Relaxed structures: P-4m2 AlGaAs2(100) [zincblende (110)] on R-3m RbLaO2(10-14)

4 cells of AlGaAs2(100) on 3 of RbLaO2(10-14), with [010] along [20-2-1]; the film is strained by −1.6% and −2.6% in the plane and +1.2% along its normal. The learned potential PET-MAD placed the film on the substrate, for up to three pairs of terminations. DFT then relaxed up to 6 Å on each side of the interface, with the rest of the substrate held and the rest of the film rigid, and the same atoms of each slab alone.

The interface (24 Al, 48 As, 24 Ga, 21 La, 42 O and 21 Rb atoms), relaxed in r2SCAN+rVV10:
180
Lattice="0 7.7844 0 -11.1671 0 0 0 0 56" pbc="T T F"
Rb -11.164 4.903 6.961
Rb -7.441 4.903 6.961
Rb -3.719 4.903 6.961
O -9.307 7.276 7.163
O -5.585 7.276 7.163
O -1.862 7.276 7.163
La -7.446 0.943 7.279
La -3.724 0.943 7.279
La -0.002 0.943 7.279
O -9.306 2.611 7.461
O -5.584 2.611 7.461
O -1.861 2.611 7.461
O -11.164 1.218 9.603
O -7.442 1.218 9.603
O -3.72 1.218 9.603
La -9.309 2.841 9.829
La -5.586 2.841 9.829
La -1.864 2.841 9.829
Rb -9.303 6.656 9.897
Rb -5.58 6.656 9.897
Rb -1.858 6.656 9.897
O -7.444 4.396 10.108
O -3.722 4.396 10.108
O 0 4.396 10.108
O -9.306 2.97 12.32
O -5.583 2.97 12.32
O -1.861 2.97 12.32
Rb -7.445 0.664 12.558
Rb -3.722 0.664 12.558
Rb 0 0.664 12.558
La -7.445 4.557 12.558
La -3.722 4.557 12.558
La 0 4.557 12.558
O -9.306 6.144 12.796
O -5.583 6.144 12.796
O -1.861 6.144 12.796
O -7.445 4.75 15.008
O -3.722 4.75 15.008
O 0 4.75 15.008
Rb -9.306 2.445 15.246
Rb -5.583 2.445 15.246
Rb -1.861 2.445 15.246
La -9.306 6.337 15.246
La -5.583 6.337 15.246
La -1.861 6.337 15.246
O -7.445 0.139 15.484
O -3.722 0.139 15.484
O 0 0.139 15.484
O -9.306 6.53 17.696
O -5.583 6.53 17.696
O -1.861 6.53 17.696
La -7.445 0.332 17.934
La -3.722 0.332 17.934
La 0 0.332 17.934
Rb -7.445 4.224 17.934
Rb -3.722 4.224 17.934
Rb 0 4.224 17.934
O -9.306 1.919 18.172
O -5.583 1.919 18.172
O -1.861 1.919 18.172
O -7.433 0.525 20.38
O -3.717 0.503 20.384
O -0.019 0.491 20.384
La -5.587 2.09 20.611
Rb -9.313 5.979 20.608
Rb -5.613 5.978 20.575
Rb -1.834 6.019 20.599
La -9.315 2.055 20.657
La -1.847 2.099 20.676
O -7.452 3.662 20.899
O -3.691 3.72 20.947
O -0.026 3.703 21.004
O -9.308 2.242 23.021
O -5.553 2.286 23
O -1.866 2.307 23.04
La -7.452 3.913 23.246
O -9.33 5.307 23.235
O -5.57 5.323 23.241
Rb -3.811 0.007 23.298
La -3.825 3.802 23.323
La -11.058 3.777 23.403
Rb -7.388 7.75 23.503
Rb -11.152 7.708 23.663
O -1.681 5.244 24.554
Al -2.231 5.335 26.2
As -9.223 3.414 26.376
As -9.223 7.335 26.436
As -3.759 3.427 26.487
As -3.746 7.256 26.457
Al -2.576 1.452 27.006
Al -8.05 5.372 27.093
Al -8.042 1.488 27.157
As -0.838 5.365 28.392
Ga -10.502 3.483 28.55
As -0.724 1.481 28.578
Ga -4.85 3.441 28.627
Ga -10.514 7.261 28.565
Ga -4.821 7.294 28.612
As -6.26 1.471 28.731
As -6.295 5.374 28.709
Al -2.078 1.477 30.643
As -9.146 3.42 30.616
Al -2.042 5.364 30.57
As -9.153 7.306 30.624
Al -7.713 1.468 30.687
As -3.501 3.432 30.658
Al -7.713 5.366 30.694
As -3.496 7.302 30.66
As -6.318 1.468 32.671
As -0.734 1.468 32.671
Ga -10.47 3.416 32.672
Ga -4.886 3.416 32.672
As -6.318 5.36 32.671
As -0.734 5.36 32.671
Ga -10.47 7.309 32.672
Ga -4.886 7.309 32.672
Al -7.675 1.485 34.694
Al -2.092 1.485 34.694
As -9.097 3.433 34.693
As -3.513 3.433 34.693
Al -7.675 5.378 34.694
Al -2.092 5.378 34.694
As -9.097 7.325 34.693
As -3.513 7.325 34.693
As -6.318 1.468 36.716
As -0.734 1.468 36.716
Ga -10.47 3.416 36.716
Ga -4.886 3.416 36.716
As -6.318 5.36 36.716
As -0.734 5.36 36.716
Ga -10.47 7.309 36.716
Ga -4.886 7.309 36.716
Al -7.675 1.485 38.738
Al -2.092 1.485 38.738
As -9.097 3.433 38.738
As -3.513 3.433 38.738
Al -7.675 5.378 38.738
Al -2.092 5.378 38.738
As -9.097 7.325 38.738
As -3.513 7.325 38.738
As -6.318 1.468 40.76
As -0.734 1.468 40.76
Ga -10.47 3.416 40.76
Ga -4.886 3.416 40.76
As -6.318 5.36 40.76
As -0.734 5.36 40.76
Ga -10.47 7.309 40.76
Ga -4.886 7.309 40.76
Al -7.675 1.485 42.782
Al -2.092 1.485 42.782
As -9.097 3.433 42.782
As -3.513 3.433 42.782
Al -7.675 5.378 42.782
Al -2.092 5.378 42.782
As -9.097 7.325 42.782
As -3.513 7.325 42.782
As -6.35 1.484 44.83
As -0.766 1.484 44.83
Ga -10.49 3.431 44.775
Ga -4.906 3.431 44.775
As -6.35 5.377 44.83
As -0.766 5.377 44.83
Ga -10.49 7.323 44.775
Ga -4.906 7.323 44.775
As -9.095 3.434 46.788
As -3.512 3.434 46.788
As -9.095 7.326 46.788
As -3.512 7.326 46.788
Al -7.663 1.488 46.932
Al -2.079 1.488 46.932
Al -7.663 5.38 46.932
Al -2.079 5.38 46.932
Ga -10.901 3.436 48.378
Ga -5.317 3.436 48.378
Ga -10.901 7.328 48.378
Ga -5.317 7.328 48.378
As -6.497 1.49 49.101
As -0.914 1.49 49.101
As -6.497 5.383 49.101
As -0.914 5.383 49.101

The strained slab of P-4m2 AlGaAs2(100) [zincblende (110)] alone (24 Al, 48 As and 24 Ga atoms), relaxed in r2SCAN+rVV10:
96
Lattice="0 7.7844 0 -11.1671 0 0 0 0 35.84" pbc="T T F"
As -9.318 3.408 6.53
As -3.735 3.408 6.53
As -9.318 7.3 6.53
As -3.735 7.3 6.53
Al -8.113 1.462 7.221
Al -2.53 1.462 7.221
Al -8.113 5.354 7.221
Al -2.53 5.354 7.222
Ga -10.455 3.408 8.723
Ga -4.872 3.408 8.723
Ga -10.455 7.3 8.723
Ga -4.872 7.3 8.723
As -6.321 1.462 8.834
As -0.737 1.462 8.834
As -6.321 5.354 8.834
As -0.737 5.354 8.834
As -9.137 3.409 10.817
As -3.553 3.409 10.817
As -9.137 7.302 10.817
As -3.553 7.302 10.817
Al -7.696 1.464 10.861
Al -2.112 1.464 10.861
Al -7.696 5.356 10.861
Al -2.112 5.356 10.861
As -6.325 1.459 12.867
As -0.742 1.459 12.867
Ga -10.477 3.408 12.867
Ga -4.894 3.408 12.867
As -6.325 5.351 12.867
As -0.742 5.351 12.867
Ga -10.477 7.3 12.867
Ga -4.894 7.3 12.867
Al -7.683 1.477 14.889
Al -2.099 1.477 14.889
As -9.104 3.424 14.889
As -3.521 3.424 14.889
Al -7.683 5.369 14.889
Al -2.099 5.369 14.889
As -9.104 7.317 14.889
As -3.521 7.317 14.889
As -6.325 1.459 16.911
As -0.742 1.459 16.911
Ga -10.477 3.408 16.912
Ga -4.894 3.408 16.912
As -6.325 5.351 16.911
As -0.742 5.351 16.911
Ga -10.477 7.3 16.912
Ga -4.894 7.3 16.912
Al -7.683 1.477 18.934
Al -2.099 1.477 18.934
As -9.104 3.424 18.933
As -3.521 3.424 18.933
Al -7.683 5.369 18.934
Al -2.099 5.369 18.934
As -9.104 7.317 18.933
As -3.521 7.317 18.933
As -6.325 1.459 20.956
As -0.742 1.459 20.956
Ga -10.477 3.408 20.956
Ga -4.894 3.408 20.956
As -6.325 5.351 20.956
As -0.742 5.351 20.956
Ga -10.477 7.3 20.956
Ga -4.894 7.3 20.956
Al -7.683 1.477 22.978
Al -2.099 1.477 22.978
As -9.104 3.424 22.978
As -3.521 3.424 22.978
Al -7.683 5.369 22.978
Al -2.099 5.369 22.978
As -9.104 7.317 22.978
As -3.521 7.317 22.978
As -6.357 1.476 25.026
As -0.774 1.476 25.026
Ga -10.497 3.422 24.97
Ga -4.914 3.422 24.97
As -6.357 5.368 25.026
As -0.774 5.368 25.026
Ga -10.497 7.314 24.97
Ga -4.914 7.314 24.97
As -9.103 3.425 26.984
As -3.519 3.425 26.984
As -9.103 7.317 26.984
As -3.519 7.317 26.984
Al -7.67 1.479 27.128
Al -2.087 1.479 27.128
Al -7.67 5.371 27.128
Al -2.087 5.371 27.128
Ga -10.908 3.427 28.574
Ga -5.325 3.427 28.574
Ga -10.908 7.319 28.574
Ga -5.325 7.319 28.574
As -6.505 1.482 29.297
As -0.921 1.482 29.297
As -6.505 5.374 29.297
As -0.921 5.374 29.297

The interface (24 Al, 48 As, 24 Ga, 21 La, 42 O and 21 Rb atoms), relaxed in r2SCAN+rVV10:
180
Lattice="0 7.7844 0 -11.1671 0 0 0 0 56" pbc="T T F"
Rb -11.164 4.903 6.964
Rb -7.441 4.903 6.964
Rb -3.719 4.903 6.964
O -9.307 7.276 7.166
O -5.585 7.276 7.166
O -1.862 7.276 7.166
La -7.446 0.943 7.282
La -3.724 0.943 7.282
La -0.002 0.943 7.282
O -9.306 2.611 7.464
O -5.584 2.611 7.464
O -1.861 2.611 7.464
O -11.164 1.218 9.606
O -7.442 1.218 9.606
O -3.72 1.218 9.606
La -9.309 2.841 9.832
La -5.586 2.841 9.832
La -1.864 2.841 9.832
Rb -9.303 6.656 9.9
Rb -5.58 6.656 9.9
Rb -1.858 6.656 9.9
O -7.444 4.396 10.111
O -3.722 4.396 10.111
O 0 4.396 10.111
O -9.306 2.97 12.323
O -5.583 2.97 12.323
O -1.861 2.97 12.323
Rb -7.445 0.664 12.561
Rb -3.722 0.664 12.561
Rb 0 0.664 12.561
La -7.445 4.557 12.561
La -3.722 4.557 12.561
La 0 4.557 12.561
O -9.306 6.144 12.799
O -5.583 6.144 12.799
O -1.861 6.144 12.799
O -7.445 4.75 15.011
O -3.722 4.75 15.011
O 0 4.75 15.011
Rb -9.306 2.445 15.249
Rb -5.583 2.445 15.249
Rb -1.861 2.445 15.249
La -9.306 6.337 15.249
La -5.583 6.337 15.249
La -1.861 6.337 15.249
O -7.445 0.139 15.487
O -3.722 0.139 15.487
O 0 0.139 15.487
O -9.306 6.53 17.699
O -5.583 6.53 17.699
O -1.861 6.53 17.699
La -7.445 0.332 17.937
La -3.722 0.332 17.937
La 0 0.332 17.937
Rb -7.445 4.224 17.937
Rb -3.722 4.224 17.937
Rb 0 4.224 17.937
O -9.306 1.919 18.175
O -5.583 1.919 18.175
O -1.861 1.919 18.175
O -11.156 0.53 20.382
O -7.437 0.507 20.383
O -3.741 0.494 20.388
La -9.311 2.094 20.616
Rb -9.341 5.984 20.579
Rb -5.556 6.022 20.597
Rb -1.863 5.985 20.621
La -5.569 2.105 20.67
La -1.869 2.057 20.665
O -7.413 3.728 20.937
O -0.011 3.666 20.907
O -3.747 3.712 21.005
O -1.872 2.248 23.03
O -9.273 2.293 22.998
O -5.588 2.309 23.031
O -9.294 5.331 23.248
Rb -7.503 0.011 23.278
La -7.537 3.819 23.313
La -0.006 3.918 23.256
O -1.887 5.312 23.254
La -3.624 3.788 23.4
Rb -11.085 7.76 23.536
Rb -3.72 7.715 23.647
O -5.452 5.25 24.493
Ga -6.051 5.349 26.233
As -1.803 3.428 26.381
As -7.547 7.291 26.44
As -1.811 7.355 26.434
As -7.561 3.416 26.469
Ga -6.349 1.463 27.017
Ga -0.645 5.391 27.108
Ga -0.625 1.502 27.168
As -4.601 5.382 28.389
Al -3.108 3.492 28.516
Al -3.121 7.284 28.535
As -4.501 1.497 28.583
Al -8.635 3.457 28.612
Al -8.611 7.31 28.599
As -10.076 5.389 28.727
As -10.037 1.488 28.753
Ga -5.87 1.494 30.64
As -1.78 3.436 30.601
As -7.288 3.453 30.645
Ga -5.82 5.382 30.554
As -7.285 7.315 30.646
As -1.782 7.323 30.61
Ga -0.346 1.485 30.693
Ga -0.347 5.381 30.699
As -10.097 1.494 32.661
As -4.513 1.494 32.661
Al -8.675 3.438 32.661
Al -3.092 3.438 32.661
As -10.097 5.386 32.661
As -4.513 5.386 32.661
Al -8.675 7.33 32.661
Al -3.092 7.33 32.661
Ga -5.886 1.477 34.683
Ga -0.303 1.477 34.683
As -7.318 3.42 34.683
As -1.734 3.42 34.683
Ga -5.886 5.369 34.683
Ga -0.303 5.369 34.683
As -7.318 7.313 34.683
As -1.734 7.313 34.683
As -10.097 1.494 36.705
As -4.513 1.494 36.705
Al -8.675 3.438 36.705
Al -3.092 3.438 36.705
As -10.097 5.386 36.705
As -4.513 5.386 36.705
Al -8.675 7.33 36.705
Al -3.092 7.33 36.705
Ga -5.886 1.477 38.727
Ga -0.303 1.477 38.727
As -7.318 3.42 38.727
As -1.734 3.42 38.727
Ga -5.886 5.369 38.727
Ga -0.303 5.369 38.727
As -7.318 7.313 38.727
As -1.734 7.313 38.727
As -10.097 1.494 40.749
As -4.513 1.494 40.749
Al -8.675 3.438 40.749
Al -3.092 3.438 40.749
As -10.097 5.386 40.749
As -4.513 5.386 40.749
Al -8.675 7.33 40.749
Al -3.092 7.33 40.749
Ga -5.886 1.477 42.772
Ga -0.303 1.477 42.772
As -7.318 3.42 42.772
As -1.734 3.42 42.772
Ga -5.886 5.369 42.772
Ga -0.303 5.369 42.772
As -7.318 7.313 42.772
As -1.734 7.313 42.772
As -10.12 1.476 44.811
As -4.536 1.476 44.811
Al -8.687 3.423 44.775
Al -3.104 3.423 44.775
As -10.12 5.369 44.811
As -4.536 5.369 44.811
Al -8.687 7.315 44.775
Al -3.104 7.315 44.775
As -7.314 3.427 46.794
As -1.73 3.427 46.794
As -7.314 7.319 46.794
As -1.73 7.319 46.794
Ga -5.866 1.481 46.905
Ga -0.282 1.481 46.905
Ga -5.866 5.373 46.905
Ga -0.282 5.373 46.905
Al -9.105 3.426 48.409
Al -3.522 3.426 48.409
Al -9.105 7.318 48.409
Al -3.522 7.318 48.409
As -10.309 1.481 49.094
As -4.726 1.481 49.094
As -10.309 5.373 49.094
As -4.726 5.373 49.094

The strained slab of P-4m2 AlGaAs2(100) [zincblende (110)] alone (24 Al, 48 As and 24 Ga atoms), relaxed in r2SCAN+rVV10:
96
Lattice="0 7.7844 0 -11.1671 0 0 0 0 35.84" pbc="T T F"
As -7.49 3.443 6.537
As -1.907 3.443 6.537
As -7.49 7.335 6.537
As -1.907 7.335 6.536
Ga -6.303 1.496 7.258
Ga -0.719 1.497 7.258
Ga -6.302 5.389 7.258
Ga -0.719 5.389 7.258
Al -8.654 3.444 8.71
Al -3.071 3.443 8.71
Al -8.654 7.336 8.71
Al -3.071 7.336 8.71
As -10.091 1.498 8.852
As -4.508 1.498 8.852
As -10.091 5.39 8.852
As -4.508 5.39 8.852
As -7.342 3.443 10.808
As -1.759 3.443 10.808
As -7.342 7.335 10.808
As -1.759 7.335 10.808
Ga -5.902 1.497 10.868
Ga -0.318 1.497 10.868
Ga -5.901 5.389 10.868
Ga -0.318 5.389 10.868
As -10.097 1.502 12.862
As -4.513 1.502 12.862
Al -8.675 3.446 12.862
Al -3.092 3.446 12.862
As -10.097 5.394 12.862
As -4.513 5.394 12.862
Al -8.675 7.338 12.862
Al -3.092 7.338 12.862
Ga -5.886 1.485 14.884
Ga -0.303 1.485 14.884
As -7.318 3.428 14.884
As -1.734 3.428 14.884
Ga -5.886 5.377 14.884
Ga -0.303 5.377 14.884
As -7.318 7.32 14.884
As -1.734 7.32 14.884
As -10.097 1.502 16.906
As -4.513 1.502 16.906
Al -8.675 3.446 16.906
Al -3.092 3.446 16.906
As -10.097 5.394 16.906
As -4.513 5.394 16.906
Al -8.675 7.338 16.906
Al -3.092 7.338 16.906
Ga -5.886 1.485 18.929
Ga -0.303 1.485 18.929
As -7.318 3.428 18.928
As -1.734 3.428 18.928
Ga -5.886 5.377 18.929
Ga -0.303 5.377 18.929
As -7.318 7.32 18.928
As -1.734 7.32 18.928
As -10.097 1.502 20.951
As -4.513 1.502 20.951
Al -8.675 3.446 20.951
Al -3.092 3.446 20.951
As -10.097 5.394 20.951
As -4.513 5.394 20.951
Al -8.675 7.338 20.951
Al -3.092 7.338 20.951
Ga -5.886 1.485 22.973
Ga -0.303 1.485 22.973
As -7.318 3.428 22.973
As -1.734 3.428 22.973
Ga -5.886 5.377 22.973
Ga -0.303 5.377 22.973
As -7.318 7.32 22.973
As -1.734 7.32 22.973
As -10.12 1.484 25.012
As -4.536 1.484 25.012
Al -8.687 3.43 24.976
Al -3.104 3.43 24.976
As -10.12 5.376 25.012
As -4.536 5.376 25.012
Al -8.687 7.323 24.976
Al -3.104 7.323 24.976
As -7.314 3.434 26.995
As -1.73 3.434 26.995
As -7.314 7.327 26.995
As -1.73 7.327 26.995
Ga -5.866 1.489 27.106
Ga -0.282 1.489 27.106
Ga -5.866 5.381 27.106
Ga -0.282 5.381 27.106
Al -9.105 3.433 28.61
Al -3.522 3.433 28.61
Al -9.105 7.325 28.61
Al -3.522 7.325 28.61
As -10.309 1.489 29.295
As -4.726 1.489 29.295
As -10.309 5.381 29.295
As -4.726 5.381 29.295
